Relaxed structures from a DFT study of the coincidence interface of RuAl(110) with O-terminated α-quartz SiO2(0001)

They can include metastable forms and reference structures, such as a clean host or a free molecule. Learned potentials proposed many of the starting structures, and made any amorphous part.

A slab (Al48O72Ru48Si30), relaxed in r2SCAN with the first 18 atoms held:
198
Lattice="0 8.4365 0 -14.9137 0 0 0 0 30.2904" pbc="T T F"
Si -11.898 1.631 23.124
Si -6.927 1.631 23.124
Si -1.956 1.631 23.124
Si -14.384 5.85 23.124
Si -9.413 5.85 23.124
Si -4.441 5.85 23.124
O -10.422 1.867 23.763
O -5.451 1.867 23.763
O -0.48 1.867 23.763
O -12.908 6.085 23.763
O -7.937 6.085 23.763
O -2.966 6.085 23.763
O -12.908 1.135 24.29
O -7.937 1.135 24.29
O -2.966 1.135 24.29
O -10.422 5.353 24.29
O -5.451 5.353 24.29
O -0.48 5.353 24.29
Al -14.114 1.603 5.231
Al -11.141 1.599 5.223
Al -8.159 1.602 5.202
Al -5.159 1.601 5.206
Al -2.164 1.603 5.225
Ru -12.627 3.718 5.231
Ru -9.65 3.718 5.213
Ru -6.655 3.714 5.208
Ru -3.666 3.708 5.226
Ru -0.687 3.712 5.231
Ru -12.638 7.922 5.204
Ru -9.643 7.929 5.182
Ru -6.647 7.928 5.205
Ru -3.657 7.923 5.216
Ru -0.689 7.925 5.231
Al -14.12 5.819 5.295
Al -11.139 5.826 5.276
Al -8.149 5.823 5.268
Al -5.156 5.82 5.28
Al -2.173 5.816 5.287
Ru -12.629 1.605 7.317
Ru -9.644 1.608 7.303
Ru -6.666 1.602 7.28
Ru -3.663 1.616 7.288
Ru -0.676 1.602 7.322
Al -14.127 3.722 7.33
Al -11.125 3.717 7.316
Al -8.155 3.719 7.3
Al -5.167 3.722 7.31
Al -2.168 3.721 7.332
Al -14.123 7.93 7.318
Al -11.127 7.937 7.264
Al -8.16 7.929 7.267
Al -5.136 7.931 7.301
Al -2.177 7.934 7.328
Ru -12.624 5.832 7.377
Ru -9.644 5.824 7.358
Ru -6.657 5.825 7.356
Ru -3.662 5.827 7.37
Ru -0.695 5.83 7.386
Al -5.188 1.618 9.306
Al -14.067 1.615 9.435
Al -11.166 1.626 9.397
Al -8.158 1.606 9.381
Al -2.165 1.609 9.362
Ru -12.621 3.735 9.404
Ru -9.627 3.698 9.44
Ru -6.673 3.718 9.418
Ru -3.67 3.709 9.432
Ru -12.599 7.921 9.372
Ru -6.664 7.932 9.358
Ru -3.641 7.948 9.443
Ru -9.653 7.951 9.375
Ru -0.699 3.698 9.472
Al -14.142 5.808 9.499
Al -11.117 5.805 9.501
Al -8.176 5.822 9.474
Al -5.146 5.821 9.464
Al -2.169 5.81 9.532
Ru -0.687 7.934 9.47
Ru -3.741 1.494 11.439
Al -14.019 3.671 11.449
Al -11.146 3.746 11.442
Al -11.108 7.895 11.419
Al -8.147 7.926 11.392
Al -5.226 7.87 11.42
Al -14.021 8.022 11.4
Ru -6.61 1.645 11.522
Al -8.176 3.73 11.528
Al -5.11 3.742 11.482
Al -2.312 3.701 11.536
Ru -9.677 1.639 11.606
Ru -0.716 1.645 11.6
Ru -6.672 5.79 11.592
Al -2.063 7.881 11.614
Ru -12.532 1.642 11.72
Ru -12.675 5.836 11.662
Ru -9.68 5.794 11.728
Ru -3.664 5.867 11.698
Ru -0.657 5.631 11.885
Ru -6.722 8.176 13.403
Ru -8.2 1.635 13.539
Ru -2.371 1.838 13.459
Ru -6.557 3.604 13.525
Ru -9.582 7.925 13.485
Ru -12.303 8.012 13.523
Al -8.129 5.909 13.649
Al -14.314 6.695 13.587
Ru -3.819 8.045 13.561
Al -14.305 1.29 13.666
Ru -5.049 1.808 13.664
Al -5.265 5.904 13.673
Al -0.737 3.743 13.786
Al -11.346 5.467 13.781
Al -2.243 5.934 13.754
Al -10.921 2.206 14.011
O -14.319 2.831 14.747
O -11.883 3.833 14.655
O -14.792 8.228 14.676
O -3.631 2.867 14.768
O -10.888 0.551 14.907
O -9.427 2.67 14.932
O -7.76 4.687 14.904
O -1.839 4.623 14.998
O -6.156 6.81 15.022
O -2.251 7.216 14.982
O -4.623 0.534 15.236
O -11.744 6.569 15.171
Si -13.158 3.563 15.703
Si -1.059 7.928 15.828
Si -8.59 3.69 15.905
Si -3.058 3.888 15.873
Si -11.112 7.782 16.069
Si -5.659 7.995 16.056
O -13.943 4.83 16.307
O -4.193 4.946 16.327
O -1.637 0.851 16.422
O -6.92 0.408 16.57
O -9.62 4.634 16.684
O -12.593 2.562 16.79
O -7.564 2.911 16.855
O -0.294 7.004 16.887
O -9.822 7.238 16.852
O -12.157 0.035 17.053
O -2.4 3.193 17.144
O -4.852 7.314 17.245
Si -14.424 5.77 17.607
Si -7.038 1.606 17.682
Si -4.405 5.839 17.721
Si -9.495 5.884 17.735
Si -1.938 1.767 17.757
Si -12.052 1.452 17.855
O -10.538 1.806 18.251
O -5.575 1.882 18.282
O -7.998 6.028 18.273
O -2.962 5.986 18.373
O -13.07 6.154 18.358
O -0.529 1.949 18.476
O -0.541 5.112 18.639
O -3.095 1.146 18.662
O -5.545 5.211 18.653
O -8.089 1.143 18.785
O -10.594 5.567 18.839
O -12.995 1.318 19.104
Si -4.517 1.383 19.441
Si -6.95 5.526 19.44
Si -9.533 1.358 19.488
Si -1.902 5.455 19.493
Si -12.055 5.643 19.545
Si -14.493 1.427 19.692
O -7.512 4.155 20.049
O -2.447 4.089 20.107
O -12.535 4.195 20.053
O -10.067 8.396 20.063
O -4.996 8.427 20.063
O -0.054 8.411 20.136
O -6.811 6.678 20.535
O -9.446 2.511 20.588
O -4.409 2.509 20.565
O -1.771 6.597 20.599
O -11.98 6.723 20.712
O -14.461 2.519 20.842
Si -8.451 3.606 21.284
Si -3.456 3.599 21.305
Si -10.958 7.828 21.329
Si -5.923 7.83 21.281
Si -0.974 7.802 21.347
Si -13.401 3.639 21.351
O -9.352 4.8 21.849
O -4.366 4.801 21.84
O -14.319 4.852 21.837
O -6.869 0.549 21.862
O -1.938 0.536 21.871
O -11.866 0.588 21.866
O -12.416 3.029 22.44
O -7.506 2.969 22.396
O -9.978 7.212 22.42
O -4.988 7.209 22.411
O -2.545 2.98 22.451
O -0.033 7.244 22.5

A slab (Al45O72Ru45Si30), relaxed in r2SCAN with the first 18 atoms held:
192
Lattice="0 8.4365 0 -14.9137 0 0 0 0 30.2904" pbc="T T F"
Si -10.472 2.587 23.124
Si -5.501 2.587 23.124
Si -0.53 2.587 23.124
Si -12.958 6.805 23.124
Si -7.987 6.805 23.124
Si -3.015 6.805 23.124
O -11.948 2.351 23.763
O -6.977 2.351 23.763
O -2.006 2.351 23.763
O -14.434 6.57 23.763
O -9.462 6.57 23.763
O -4.491 6.57 23.763
O -14.434 3.084 24.29
O -9.462 3.084 24.29
O -4.491 3.084 24.29
O -11.948 7.302 24.29
O -6.977 7.302 24.29
O -2.006 7.302 24.29
Ru -12.007 0.042 5.523
Al -13.508 6.368 5.545
Al -10.495 6.374 5.54
Ru -8.996 0.047 5.552
Ru -6.021 0.044 5.571
Ru -3.052 0.037 5.576
Ru -0.101 0.041 5.564
Al -13.513 2.146 5.587
Al -10.512 2.146 5.561
Al -4.514 2.142 5.595
Al -7.508 2.15 5.569
Al -1.583 2.152 5.62
Ru -11.999 4.259 5.558
Ru -9.008 4.256 5.561
Ru -6.019 4.253 5.588
Ru -3.065 4.253 5.588
Ru -0.081 4.256 5.561
Al -7.516 6.367 5.563
Al -4.544 6.369 5.561
Al -1.569 6.358 5.566
Al -13.495 0.03 7.616
Al -10.498 0.038 7.629
Ru -12.001 2.143 7.644
Ru -9.007 2.147 7.638
Ru -0.078 6.347 7.638
Ru -11.988 6.353 7.606
Ru -9.012 6.372 7.643
Ru -6.03 6.361 7.648
Al -7.5 0.04 7.675
Al -4.537 0.033 7.694
Al -1.609 0.03 7.693
Ru -3.063 2.142 7.73
Ru -0.092 2.129 7.686
Ru -6.004 2.152 7.656
Al -13.485 4.241 7.658
Al -4.552 4.248 7.724
Al -1.581 4.239 7.683
Al -10.479 4.254 7.68
Al -7.532 4.257 7.686
Ru -3.071 6.349 7.653
Al -7.468 2.123 9.64
Ru -11.999 0.048 9.707
Ru -0.082 0.001 9.725
Al -10.502 2.146 9.695
Al -13.527 2.15 9.743
Al -13.409 6.341 9.657
Al -4.542 6.335 9.715
Al -10.511 6.361 9.692
Al -7.532 6.391 9.665
Al -1.631 6.354 9.672
Ru -5.997 0.034 9.813
Ru -9.005 0.079 9.773
Al -4.561 2.154 9.849
Ru -11.965 4.231 9.781
Ru -3.063 4.231 9.838
Ru -6.074 4.255 9.824
Ru -0.077 4.262 9.765
Ru -3.109 0.027 9.875
Al -1.556 2.127 9.865
Ru -8.99 4.218 9.869
Al -13.503 0.03 11.714
Ru -0.057 6.377 11.683
Al -1.564 0.064 11.839
Ru -8.874 2.219 11.828
Al -13.488 4.271 11.783
Ru -9.005 6.332 11.78
Ru -6.034 6.363 11.78
Al -10.531 8.426 11.784
Ru -11.962 2.14 11.861
Ru -6.247 2.206 11.938
Al -4.61 4.199 11.92
Al -1.51 4.155 11.877
Ru -11.999 6.374 11.908
Al -7.533 8.4 11.902
Ru -3.087 2.134 11.99
Al -10.519 4.259 11.97
Ru -3.027 6.313 11.964
Ru 0 2.139 12.127
Al -4.702 0.173 12.32
Al -7.513 4.478 12.583
Ru -10.172 1.686 13.665
Ru -1.359 5.951 13.726
Ru -0.037 8.171 13.746
Ru -13.677 6.041 13.839
Ru -12.309 8.435 13.824
Al -4.751 6.439 13.915
Al -10.239 6.685 13.903
Al -12.982 2.776 14.032
Al -1.402 2.294 14.348
O -4.586 8.194 14.261
Al -6.945 2.431 14.372
O -7.4 4.225 14.436
O -1.648 4.052 14.821
O -12.646 4.33 14.824
O -10.072 8.316 14.772
O -2.95 1.64 14.851
O -8.306 1.627 15.15
O -0.342 1.029 15.292
O -10.422 5.689 15.274
O -5.322 5.68 15.342
O -12.778 1.62 15.354
O -0.229 6.027 15.507
Si -3.813 0.481 15.552
Si -6.527 4.732 15.752
Si -9.064 0.449 15.982
Si -11.492 4.726 15.959
O -5.958 3.194 16.078
Si -13.891 0.81 16.235
Si -1.068 4.802 16.181
O -2.965 7.755 16.294
O -8.069 7.729 16.443
O -10.705 3.412 16.457
O -13.165 7.822 16.502
O -4.907 1.019 16.64
O -0.161 3.681 16.863
O -7.441 5.263 16.946
O -9.991 1.025 17.145
O -12.322 5.418 17.144
O -2.263 5.37 17.091
Si -5.445 2.325 17.454
Si -2.841 6.803 17.631
O -14.387 1.32 17.65
Si -7.917 6.649 17.676
Si -10.449 2.467 17.764
Si -12.882 6.794 17.774
Si -0.258 2.651 18.124
O -6.796 2.15 18.297
O -4.28 6.574 18.293
O -1.797 2.349 18.41
O -4.294 3.003 18.35
O -9.343 6.471 18.376
O -11.853 2.326 18.52
O -14.289 6.523 18.479
O -9.245 3.034 18.659
O -6.785 7.184 18.659
O -1.799 7.454 18.662
O -11.773 7.388 18.765
O -14.297 3.268 19.289
Si -7.827 2.792 19.427
Si -3.008 2.852 19.388
Si -5.367 7.011 19.435
Si -10.347 7.116 19.506
Si -0.462 7.124 19.539
Si -12.776 2.909 19.739
O -9.783 0.092 20.008
O -7.302 4.21 19.965
O -2.571 4.251 20.046
O -14.835 0.071 20.147
O -4.969 8.429 20.059
O -12.166 4.319 20.152
O -3.214 1.757 20.524
O -7.955 1.764 20.639
O -5.464 5.895 20.57
O -0.717 5.985 20.626
O -10.439 6.104 20.742
O -12.87 1.759 20.841
Si -8.926 0.64 21.298
Si -4.055 0.589 21.283
Si -6.464 4.811 21.256
Si -1.619 4.801 21.283
Si -13.896 0.617 21.374
Si -11.319 4.916 21.404
O -0.675 3.63 21.847
O -5.558 3.639 21.86
O -10.401 3.721 21.933
O -12.99 7.831 21.856
O -8.026 7.899 21.891
O -3.084 7.881 21.856
O -7.435 5.469 22.341
O -9.93 1.243 22.381
O -4.973 1.208 22.43
O -2.536 5.415 22.433
O -14.873 1.21 22.482
O -12.352 5.432 22.5

A slab (Al46O72Ru46Si30), relaxed in r2SCAN with the first 18 atoms held:
194
Lattice="0 8.4365 0 -14.9137 0 0 0 0 30.2904" pbc="T T F"
Si -11.898 1.631 23.124
Si -6.927 1.631 23.124
Si -1.956 1.631 23.124
Si -14.384 5.85 23.124
Si -9.413 5.85 23.124
Si -4.441 5.85 23.124
O -10.422 1.867 23.763
O -5.451 1.867 23.763
O -0.48 1.867 23.763
O -12.908 6.085 23.763
O -7.937 6.085 23.763
O -2.966 6.085 23.763
O -12.908 1.135 24.29
O -7.937 1.135 24.29
O -2.966 1.135 24.29
O -10.422 5.353 24.29
O -5.451 5.353 24.29
O -0.48 5.353 24.29
Al -7.967 2.075 5.335
Al -4.959 2.075 5.325
Al -1.939 2.073 5.346
Ru -6.458 4.186 5.341
Ru -9.455 8.403 5.328
Ru -6.455 8.398 5.329
Ru -3.449 8.401 5.317
Al -13.889 2.085 5.391
Al -10.953 2.07 5.381
Ru -12.413 4.193 5.384
Ru -9.457 4.184 5.373
Ru -3.449 4.185 5.358
Ru -0.473 4.188 5.368
Al -13.9 6.288 5.433
Al -10.93 6.299 5.429
Al -7.966 6.293 5.408
Al -4.951 6.293 5.399
Al -1.958 6.299 5.4
Ru -12.433 8.398 5.363
Ru -0.455 8.405 5.362
Ru -9.459 2.082 7.447
Ru -6.465 2.078 7.396
Ru -3.447 2.091 7.396
Al -4.961 4.196 7.44
Al -10.943 8.407 7.43
Al -7.968 8.405 7.395
Al -4.925 8.403 7.397
Al -1.968 8.406 7.423
Ru -12.423 2.081 7.5
Ru -0.46 2.072 7.463
Al -13.91 4.191 7.483
Al -10.936 4.189 7.494
Al -7.946 4.193 7.452
Al -1.953 4.191 7.477
Ru -12.408 6.291 7.521
Ru -9.443 6.296 7.523
Ru -6.459 6.301 7.474
Ru -3.447 6.291 7.484
Ru -0.488 6.299 7.501
Al -13.896 8.401 7.482
Al -4.941 2.056 9.385
Ru -6.457 8.408 9.45
Al -8.009 2.063 9.478
Al -1.949 2.082 9.479
Al -4.95 6.268 9.542
Ru -9.464 8.389 9.524
Ru -3.422 8.403 9.534
Al -13.888 2.069 9.622
Al -10.936 2.087 9.589
Ru -6.448 4.147 9.566
Ru -12.435 4.181 9.612
Ru -9.428 4.175 9.589
Ru -3.467 4.161 9.578
Ru -0.471 4.173 9.603
Al -13.926 6.296 9.569
Al -7.94 6.262 9.629
Ru -12.382 8.398 9.578
Ru -0.503 8.406 9.569
Al -10.915 6.271 9.679
Al -1.959 6.274 9.656
Al -7.931 8.347 11.447
Al -13.918 0.065 11.541
Ru -6.435 2.109 11.494
Al -4.989 8.419 11.47
Ru -3.485 2.046 11.555
Al -10.92 4.244 11.606
Al -7.943 4.191 11.641
Al -13.88 4.089 11.733
Al -4.934 4.24 11.699
Al -2.01 4.25 11.651
Ru -6.397 6.3 11.738
Al -10.891 8.342 11.704
Al -1.878 8.364 11.743
Ru -9.419 2.036 11.789
Ru -0.616 2.105 11.759
Ru -12.526 6.343 11.797
Ru -3.5 6.389 11.761
Ru -12.329 2.049 11.901
Ru -9.393 6.26 11.915
Ru -0.347 6.259 11.882
Ru -6.458 0.251 13.481
Ru -8.984 0.11 13.634
Ru -5.007 2.317 13.563
Ru -3.691 0.111 13.665
Ru -7.738 2.341 13.66
Al -14.185 1.735 13.799
Ru -2.404 2.15 13.758
Al -1.942 6.012 13.827
Al -11.233 6.021 13.94
Al -13.792 7.072 13.926
Al -11.04 2.811 13.98
Al -7.637 5.879 13.953
O -14.595 0.117 14.695
O -7.779 4.192 14.665
O -11.831 4.338 14.776
O -2.24 4.563 14.782
O -10.248 7.433 14.754
O -5.186 7.963 14.874
O -2.054 7.37 14.963
O -9.658 2.603 15.115
O -13.948 2.79 15.115
O -3.943 2.701 15.218
O -12.479 6.89 15.202
O -7.278 6.626 15.492
Si -0.913 8.196 15.788
Si -8.704 3.666 15.948
Si -13.078 3.887 15.864
Si -3.233 3.988 15.938
Si -11.282 7.745 16.008
Si -6.235 7.672 16.122
O -11.812 0.787 16.338
O -1.622 1.103 16.303
O -14.091 5.048 16.342
O -4.353 5.026 16.431
O -7.018 0.596 16.503
O -9.56 4.881 16.533
O -0.175 7.345 16.933
O -7.751 2.988 17.035
O -12.306 3.227 17.111
O -2.396 3.406 17.184
O -10.484 7.179 17.273
O -5.303 7.262 17.349
Si -14.468 5.998 17.635
Si -7.101 1.663 17.737
Si -11.934 1.76 17.694
Si -1.967 1.935 17.706
Si -9.667 5.875 17.836
Si -4.62 5.869 17.811
O -5.634 1.942 18.309
O -10.491 1.854 18.364
O -8.187 6.142 18.394
O -13.075 6.232 18.404
O -3.146 1.221 18.529
O -0.587 2.018 18.488
O -3.197 6.133 18.483
O -0.677 5.389 18.592
O -13.059 1.179 18.67
O -5.716 5.145 18.726
O -8.074 1.089 18.866
O -10.646 5.235 18.918
Si -4.528 1.412 19.399
Si -14.438 1.366 19.53
Si -7.097 5.555 19.493
Si -2.031 5.591 19.487
Si -9.52 1.311 19.565
Si -12.096 5.585 19.565
O -4.989 0.017 20.048
O -0.027 8.365 20.028
O -12.666 4.177 20.059
O -7.656 4.173 20.075
O -2.454 4.173 20.097
O -10.069 8.334 20.083
O -4.362 2.514 20.543
O -6.846 6.703 20.575
O -1.857 6.678 20.637
O -9.451 2.409 20.722
O -11.953 6.659 20.736
O -14.312 2.353 20.772
Si -8.503 3.577 21.341
Si -3.435 3.618 21.29
Si -10.969 7.799 21.345
Si -5.911 7.847 21.269
Si -0.932 7.832 21.298
Si -13.443 3.579 21.369
O -11.873 0.575 21.866
O -6.852 0.57 21.858
O -1.863 0.576 21.852
O -14.393 4.746 21.907
O -9.416 4.768 21.892
O -4.368 4.791 21.854
O -7.496 2.994 22.432
O -2.528 2.986 22.437
O -14.892 7.227 22.423
O -4.979 7.211 22.399
O -12.413 3.03 22.456
O -9.981 7.218 22.45

A slab (Al47O72Ru47Si30), relaxed in r2SCAN with the first 18 atoms held:
196
Lattice="0 8.4365 0 -14.9137 0 0 0 0 30.2904" pbc="T T F"
Si -11.898 1.631 23.124
Si -6.927 1.631 23.124
Si -1.956 1.631 23.124
Si -14.384 5.85 23.124
Si -9.413 5.85 23.124
Si -4.441 5.85 23.124
O -10.422 1.867 23.763
O -5.451 1.867 23.763
O -0.48 1.867 23.763
O -12.908 6.085 23.763
O -7.937 6.085 23.763
O -2.966 6.085 23.763
O -12.908 1.135 24.29
O -7.937 1.135 24.29
O -2.966 1.135 24.29
O -10.422 5.353 24.29
O -5.451 5.353 24.29
O -0.48 5.353 24.29
Al -8.046 1.827 5.248
Al -5.016 1.836 5.235
Ru -6.539 3.942 5.214
Ru -3.505 3.942 5.239
Ru -9.54 8.16 5.236
Ru -6.519 8.154 5.214
Ru -3.503 8.159 5.22
Al -13.963 1.838 5.349
Al -11.033 1.825 5.321
Al -1.998 1.834 5.288
Ru -12.488 3.944 5.323
Ru -9.542 3.936 5.269
Ru -0.521 3.943 5.288
Al -5.013 6.047 5.279
Al -11.019 6.054 5.348
Al -8.044 6.052 5.296
Al -2.01 6.053 5.316
Ru -12.512 8.157 5.289
Ru -0.524 8.164 5.301
Al -13.964 6.047 5.37
Ru -6.533 1.844 7.299
Ru -3.51 1.855 7.325
Al -8.04 3.949 7.325
Al -5.034 3.953 7.288
Al -11.026 8.16 7.343
Al -8.039 8.163 7.272
Al -4.981 8.17 7.279
Ru -12.495 1.838 7.45
Ru -9.528 1.833 7.377
Ru -0.533 1.823 7.429
Al -13.98 3.946 7.417
Al -10.989 3.941 7.41
Al -2.001 3.95 7.352
Ru -9.518 6.05 7.421
Ru -6.525 6.061 7.352
Ru -3.518 6.052 7.375
Ru -0.547 6.065 7.441
Al -13.96 8.156 7.416
Al -2.045 8.166 7.351
Ru -12.479 6.041 7.467
Al -5.041 1.844 9.313
Ru -6.519 8.147 9.311
Al -8.018 1.842 9.396
Ru -6.54 3.974 9.391
Ru -3.52 3.959 9.396
Al -5.007 6.065 9.448
Ru -9.541 8.152 9.404
Al -2.04 1.848 9.48
Ru -12.472 3.928 9.526
Ru -9.5 3.926 9.529
Ru -0.537 3.929 9.529
Al -8.036 6.033 9.508
Al -2.023 6.052 9.539
Ru -12.468 8.151 9.513
Ru -3.498 8.177 9.452
Ru -0.565 8.167 9.52
Al -13.972 1.829 9.607
Al -11.003 1.829 9.552
Al -14.003 6.04 9.552
Al -10.962 6.023 9.608
Al -7.971 8.166 11.247
Al -5.018 3.986 11.317
Al -5.107 8.174 11.348
Ru -3.621 1.809 11.535
Ru -6.483 1.871 11.473
Al -7.965 3.991 11.528
Al -2.148 3.99 11.476
Al -14.021 8.223 11.497
Al -13.876 3.873 11.563
Al -10.965 3.902 11.577
Al -10.952 8.138 11.569
Al -1.954 8.14 11.647
Ru -9.394 1.785 11.677
Ru -12.534 6.095 11.714
Ru -6.484 6.097 11.7
Ru -3.536 6.122 11.691
Ru -12.438 1.766 11.883
Ru -0.717 1.942 11.902
Ru -0.449 5.89 12.025
Ru -9.482 6.056 12.001
Ru -6.63 0.22 13.439
Ru -5.098 2.751 13.489
Ru -4.974 5.113 13.519
Ru -8.866 8.006 13.514
Ru -3.952 8.145 13.531
Ru -7.791 2.406 13.593
Al -14.026 1.556 13.806
Ru -2.635 1.586 13.768
Al -10.726 1.816 13.837
Al -0.616 3.868 13.779
Al -11.32 5.598 13.843
Al -2.174 6.104 13.864
Al -13.694 6.954 13.863
Al -7.596 5.717 13.99
O -10.399 0.22 14.673
O -14.444 0.001 14.755
O -7.687 4.098 14.758
O -11.964 4.277 14.828
O -2.027 4.467 14.814
O -14.282 3.036 14.897
O -5.354 8.37 14.917
O -9.59 2.58 15.009
O -12.161 6.864 14.98
O -3.796 2.563 15.171
O -1.801 7.126 15.212
O -7.1 6.502 15.482
Si -13.165 3.896 15.827
Si -3.103 3.825 15.925
Si -11.209 7.891 15.875
Si -0.753 8.109 15.889
Si -8.698 3.553 15.957
Si -6.228 7.667 16.146
O -1.53 1.031 16.293
O -4.227 4.907 16.337
O -14.098 5.127 16.337
O -9.559 4.756 16.538
O -12.103 0.579 16.569
O -7.16 0.396 16.711
O -10.195 7.171 16.879
O -7.76 2.877 17.053
O -12.615 3.032 17.055
O -14.908 7.46 17.141
O -2.283 3.319 17.194
O -5.101 7.216 17.182
Si -1.898 1.829 17.714
Si -4.531 5.803 17.713
Si -9.583 5.894 17.71
Si -14.4 6.022 17.705
Si -7.131 1.588 17.816
Si -12.04 1.692 17.777
O -10.526 1.876 18.282
O -5.627 1.871 18.294
O -8.106 6.137 18.292
O -3.123 6.038 18.415
O -12.991 6.199 18.428
O -3.12 1.17 18.513
O -0.527 1.921 18.503
O -5.676 5.14 18.618
O -0.609 5.369 18.633
O -12.987 1.191 18.945
O -10.579 5.401 18.851
O -8.099 1.137 18.995
Si -4.502 1.384 19.388
Si -7.051 5.544 19.423
Si -1.99 5.56 19.49
Si -9.596 1.368 19.557
Si -12.013 5.582 19.586
Si -14.436 1.357 19.651
O -7.638 4.18 20.029
O -4.961 8.433 20.045
O -12.552 4.147 20.059
O -2.418 4.152 20.109
O -10.153 8.389 20.059
O -0.016 8.357 20.133
O -4.336 2.512 20.505
O -6.803 6.688 20.51
O -1.882 6.678 20.619
O -9.546 2.5 20.683
O -14.379 2.434 20.818
O -11.924 6.624 20.786
Si -8.506 3.597 21.301
Si -3.427 3.612 21.288
Si -5.904 7.834 21.257
Si -0.979 7.814 21.342
Si -13.406 3.608 21.362
Si -10.971 7.806 21.361
O -4.363 4.786 21.846
O -6.841 0.55 21.861
O -11.9 0.559 21.886
O -1.914 0.569 21.856
O -14.334 4.812 21.856
O -9.391 4.8 21.867
O -7.513 2.964 22.376
O -2.531 2.986 22.443
O -9.949 7.237 22.441
O -4.979 7.2 22.39
O -12.407 3.032 22.458
O -0.048 7.226 22.487

A slab (Al39O72Ru39Si30), relaxed in r2SCAN with the first 18 atoms held:
180
Lattice="0 8.4365 0 -14.9137 0 0 0 0 30.2904" pbc="T T F"
Si -10.472 2.587 23.124
Si -5.501 2.587 23.124
Si -0.53 2.587 23.124
Si -12.958 6.805 23.124
Si -7.987 6.805 23.124
Si -3.015 6.805 23.124
O -11.948 2.351 23.763
O -6.977 2.351 23.763
O -2.006 2.351 23.763
O -14.434 6.57 23.763
O -9.462 6.57 23.763
O -4.491 6.57 23.763
O -14.434 3.084 24.29
O -9.462 3.084 24.29
O -4.491 3.084 24.29
O -11.948 7.302 24.29
O -6.977 7.302 24.29
O -2.006 7.302 24.29
Ru -1.16 0.703 7.047
Ru -13.055 0.711 7.087
Ru -10.106 0.689 7.144
Ru -7.162 0.7 7.112
Ru -4.175 0.708 7.053
Al -14.583 2.813 7.103
Al -11.576 2.823 7.147
Al -5.665 2.81 7.106
Al -2.667 2.817 7.1
Ru -13.077 4.923 7.124
Ru -10.105 4.936 7.148
Ru -7.153 4.914 7.111
Ru -4.177 4.915 7.103
Ru -1.165 4.93 7.074
Al -14.568 7.042 7.089
Al -11.573 7.027 7.141
Al -5.66 7.028 7.142
Al -2.688 7.03 7.113
Al -8.638 2.811 7.16
Al -8.63 7.028 7.159
Al -14.543 0.719 9.14
Al -2.671 0.712 9.099
Al -11.603 0.719 9.23
Al -5.648 0.694 9.164
Ru -13.092 2.825 9.2
Ru -7.131 2.804 9.221
Ru -4.178 2.807 9.181
Ru -1.164 2.824 9.186
Al -14.59 4.936 9.192
Al -11.598 4.926 9.25
Al -8.605 4.91 9.246
Al -5.692 4.93 9.217
Al -2.659 4.934 9.161
Ru -13.08 7.043 9.186
Ru -7.15 7.031 9.239
Ru -4.171 7.039 9.228
Ru -1.157 7.059 9.17
Al -8.639 0.712 9.263
Ru -10.114 2.819 9.26
Ru -10.101 7.035 9.261
Ru -1.185 0.703 11.203
Al -2.701 2.855 11.216
Al -14.609 7.017 11.216
Ru -7.079 0.675 11.307
Ru -4.082 0.702 11.328
Al -14.587 2.83 11.272
Al -11.672 2.836 11.317
Al -8.562 2.781 11.331
Al -5.657 2.817 11.333
Ru -13.112 4.945 11.338
Ru -4.177 4.942 11.289
Ru -1.176 4.94 11.31
Al -11.561 7.019 11.31
Al -5.676 7.006 11.344
Al -2.647 7.019 11.251
Ru -13.081 0.673 11.363
Ru -10.164 0.779 11.423
Ru -10.084 4.857 11.393
Ru -7.176 4.911 11.41
Al -8.607 7.014 11.381
Al -14.691 0.949 13.205
Al -2.739 5.125 13.199
Ru -2.589 0.453 13.299
Al -8.527 0.554 13.262
Al -5.652 0.859 13.289
Ru -1.361 2.779 13.262
Al -5.606 4.751 13.29
Al -11.648 5.091 13.322
Ru -13.214 7.12 13.273
Ru -13.087 2.816 13.391
Ru -4.029 2.769 13.396
Al -14.585 4.81 13.403
Ru -10.134 7.071 13.376
Ru -7.223 2.772 13.462
Ru -1.113 7.076 13.468
Al -8.723 5.041 13.637
Ru -6.979 6.992 13.567
Al -11.569 0.657 13.777
O -14.53 8.315 14.648
O -2.508 4.134 14.683
O -5.508 8.269 14.726
O -8.219 1.348 14.848
O -12.511 4.359 14.783
O -10.297 5.353 14.796
O -3.465 1.363 14.892
O -7.922 4.073 14.95
O -5.881 5.58 14.862
O -0.432 5.598 14.901
O -10.348 0.037 14.999
O -12.627 1.498 15.05
Si -4.379 0.331 15.811
Si -1.457 4.699 15.838
Si -13.659 0.544 15.904
Si -9.075 0.482 15.943
Si -6.708 4.624 15.918
Si -11.341 4.662 15.911
O -3.33 7.675 16.349
O -5.694 3.492 16.429
O -0.555 3.542 16.447
O -8.142 7.685 16.404
O -10.531 3.42 16.476
O -12.797 7.824 16.563
O -14.67 1.2 16.946
O -5.079 1.058 17.045
O -2.321 5.42 16.958
O -12.027 5.47 17.097
O -7.378 5.357 17.156
O -9.654 1.165 17.257
Si -2.942 6.755 17.649
Si -5.477 2.484 17.706
Si -0.372 2.511 17.697
Si -7.91 6.766 17.747
Si -10.341 2.515 17.822
Si -12.744 6.759 17.79
O -1.808 2.237 18.345
O -14.24 6.491 18.308
O -11.795 2.247 18.431
O -6.887 2.329 18.439
O -4.311 6.467 18.425
O -9.334 6.56 18.442
O -4.287 3.02 18.632
O -1.787 7.38 18.573
O -14.231 3.105 18.736
O -6.78 7.36 18.709
O -9.333 3.196 18.854
O -11.795 7.33 18.93
Si -2.889 2.809 19.445
Si -0.412 7.072 19.41
Si -12.836 2.858 19.538
Si -5.382 7.083 19.504
Si -7.9 2.913 19.577
Si -10.34 7.101 19.608
O -14.798 0.028 20.014
O -4.864 0.062 20.043
O -2.404 4.227 20.015
O -9.827 0.088 20.123
O -12.303 4.279 20.062
O -7.357 4.323 20.096
O -3.025 1.752 20.631
O -0.608 5.974 20.552
O -13.006 1.784 20.702
O -8.009 1.828 20.742
O -5.533 6.029 20.692
O -10.438 5.991 20.75
Si -13.95 0.606 21.304
Si -3.978 0.623 21.305
Si -11.422 4.839 21.334
Si -1.52 4.827 21.267
Si -6.451 4.863 21.345
Si -8.925 0.645 21.369
O -10.512 3.633 21.862
O -5.529 3.67 21.879
O -0.587 3.667 21.866
O -13.021 7.868 21.869
O -7.997 7.881 21.878
O -3.06 7.883 21.877
O -4.951 1.23 22.412
O -0.02 1.211 22.405
O -12.409 5.431 22.437
O -2.474 5.452 22.385
O -9.908 1.2 22.491
O -7.428 5.431 22.467
